Relaxed surfaces of GeZn2S4 (I-4)

Miller indices refer to the conventional cell with roughly a = 5.4 Å, c = 10.6 Å. A slab's termination, or an adsorbate's site, needn't be the most stable one. Unless it was free, the lattice is the bulk crystal's, which may come from another functional.

A (112) slab (4 Ge, 16 S and 8 Zn atoms), relaxed in r2SCAN with the first 10 atoms held:
28
Lattice="6.4742 0 0 0 7.3731 0 0 0 26.1045" pbc="T T F"
Ge 2.276 0 10.845
Zn 5.513 1.843 10.845
Zn 2.276 3.687 10.845
S 5.585 5.457 13.031
S 2.383 0.088 13.073
S 5.485 1.916 13.175
S 2.3 3.599 13.193
Zn 0.177 0 13.876
Ge 0.177 3.687 13.876
Zn 3.414 5.53 13.876
S 3.458 2.006 6.796
S 0.05 3.695 6.914
S 3.397 5.517 6.954
Ge 4.521 3.665 7.766
Zn 3.9 0.173 7.929
Zn 1.41 5.062 7.954
S 1.209 1.753 9.959
S 4.481 3.759 10.032
S 1.086 5.604 10.154
S 4.395 7.272 10.161
S 0.391 3.737 16.114
S 3.361 5.669 16.134
S 0.31 7.291 16.199
Zn 1.546 1.792 16.581
Ge 4.719 7.117 17.189
Zn 4.77 4.102 17.252
S 3.686 1.826 17.369
S 5.101 5.785 18.879

A (110) slab (8 Ge, 32 S and 16 Zn atoms), relaxed in r2SCAN:
56
Lattice="7.3731 0 0 0 10.6443 0 0 0 28.832" pbc="T T F"
S 5.512 9.564 7.386
S 1.619 3.795 7.587
S 2.044 0.225 7.707
S 5.56 5.34 7.843
Zn 5.535 7.482 7.819
Zn 7.359 0.12 8.816
S 5.464 1.641 8.837
Ge 0.325 5.031 8.806
Zn 3.241 4.99 8.75
S 1.628 6.885 8.786
Ge 3.93 10.584 8.761
Zn 1.843 8.16 10.705
S 3.834 9.374 10.651
Zn 5.503 2.833 10.801
S 0.069 4.087 10.805
S 7.301 9.478 10.784
S 3.561 4.096 10.887
Zn 3.692 0.126 12.543
S 1.777 1.49 12.451
S 5.446 6.865 12.481
Ge 7.361 0.156 12.572
Ge 3.668 5.512 12.593
Zn 7.369 5.538 12.615
S 5.586 1.497 12.697
S 1.912 6.885 12.662
S 3.78 4.135 14.347
S 0.082 9.449 14.343
Zn 1.856 2.824 14.383
Zn 5.517 8.147 14.449
S 7.291 4.126 14.489
S 3.593 9.457 14.485
S 1.787 6.819 16.135
Zn 0.004 0.216 16.217
Ge 3.705 0.19 16.239
S 5.461 1.562 16.17
Zn 3.681 5.448 16.289
Ge 0.012 5.478 16.26
S 1.927 1.543 16.351
S 5.596 6.812 16.381
S 3.812 9.418 17.945
S 0.072 4.156 18.048
Zn 1.87 8.155 18.031
S 7.304 9.409 18.027
Zn 5.53 2.838 18.127
S 3.539 4.052 18.181
S 5.745 1.563 20.046
Zn 0.014 5.442 20.016
S 1.909 6.963 19.995
Ge 7.048 10.353 20.025
Ge 3.443 5.262 20.071
Zn 4.132 10.312 20.082
S 1.813 0.018 20.989
Zn 1.838 2.16 21.013
S 5.329 5.547 21.125
S 5.755 9.117 21.245
S 1.862 4.242 21.446

A (112) slab (4 Ge, 16 S and 8 Zn atoms), relaxed in r2SCAN with the first 14 atoms held:
28
Lattice="6.4742 0 0 0 7.3731 0 0 0 23.8764" pbc="T T F"
S 1.21 1.77 10.001
S 4.483 3.774 10.043
S 1.11 5.603 10.145
S 4.4 7.285 10.163
Ge 2.276 0 10.845
Zn 5.513 1.843 10.845
Zn 2.276 3.687 10.845
S 5.585 5.457 13.031
S 2.383 0.088 13.073
S 5.485 1.916 13.175
S 2.3 3.599 13.193
Zn 0.177 0 13.876
Ge 0.177 3.687 13.876
Zn 3.414 5.53 13.876
S 6.253 6.419 6.536
S 6.273 4.283 6.694
S 3.699 1.829 6.795
S 3.23 5.386 6.889
Ge 4.327 3.652 7.773
Zn 4.389 7.26 7.785
Zn 1.336 5.619 7.96
S 0.295 3.684 16.108
S 3.417 5.531 16.202
S 0.237 7.184 16.162
Zn 4.482 3.567 16.434
Zn 1.382 1.679 16.474
S 3.501 1.711 17.146
Ge 4.757 7.004 17.502

A (001) slab (6 Ge, 24 S and 12 Zn atoms), relaxed in r2SCAN with the first 16 atoms held:
42
Lattice="7.3731 0 0 0 7.3731 0 0 0 29.9064" pbc="T T F"
Zn 5.53 1.843 12.292
Zn 1.843 5.53 12.292
S 0.088 1.77 13.596
S 3.599 1.916 13.596
S 3.774 5.457 13.596
S 7.285 5.603 13.596
Ge 0 0 14.953
Zn 3.687 0 14.953
Zn 0 3.687 14.953
Ge 3.687 3.687 14.953
S 5.603 0.088 16.31
S 5.457 3.599 16.31
S 1.916 3.774 16.31
S 1.77 7.285 16.31
Zn 1.843 1.843 17.614
Zn 5.53 5.53 17.614
Zn 5.53 5.53 8.014
S 3.667 1.745 8.212
S 0.02 1.942 8.212
S 0.253 5.457 8.305
S 3.433 5.603 8.305
Ge 3.629 0.137 9.641
Zn 0.016 0.164 9.648
Ge 0.057 3.549 9.641
Zn 3.67 3.522 9.648
S 1.894 0.109 11.041
S 1.793 3.577 11.041
S 5.627 3.787 10.97
S 5.433 7.272 10.97
S 3.787 1.746 18.937
S 7.272 1.941 18.937
S 0.109 5.48 18.865
S 3.577 5.58 18.865
Ge 0.137 3.744 20.266
Zn 3.523 3.703 20.259
Ge 3.549 7.316 20.266
Zn 0.164 7.357 20.259
S 5.603 3.94 21.602
S 5.456 7.12 21.602
S 1.745 3.707 21.695
S 1.942 7.353 21.695
Zn 5.53 1.843 21.892

A (103) slab (4 Ge, 16 S and 8 Zn atoms), relaxed in r2SCAN with the first 12 atoms held:
28
Lattice="5.2136 0 0 -2.6068 9.4595 0 0 0 24.9141" pbc="T T F"
Zn 2.607 3.834 10.228
S 1.19 5.666 10.623
Zn 2.607 7.486 10.961
S 1.293 9.391 11.242
Ge 0 1.679 11.695
S 4.024 3.528 12.078
S -1.293 7.048 12.837
Zn 0 8.983 13.161
S 1.19 1.356 13.556
Zn 2.607 3.176 13.895
S 1.293 5.081 14.175
Ge 2.607 6.828 14.628
S 4.136 0.662 6.945
S 1.184 6.263 6.932
Zn 2.241 8.168 7.593
Zn -0.236 2.145 8.234
S 3.892 4.185 8.343
Ge -0.001 5.978 8.69
S -1.196 7.84 9.168
S 1.33 1.877 9.95
S 1.474 8.731 15.035
S 3.909 2.695 15.808
Zn 0.01 4.734 16.101
Zn -0.2 8.459 16.498
S -1.435 6.534 16.558
Ge 2.271 2.534 17.233
S 1.643 0.604 17.882
S 1.228 4.191 18.034
